Relaxed crystal structures

CsCaP (P4/nmm), relaxed in r2SCAN:
{"group": "P4/nmm", "origin": 2, "cell": {"a": 5.079, "c": 8.095}, "sites": [["Cs", "2c", 0.25, 0.25, 0.3747], ["Ca", "2a", 0.75, 0.25, 0], ["P", "2c", 0.25, 0.25, 0.828]]}
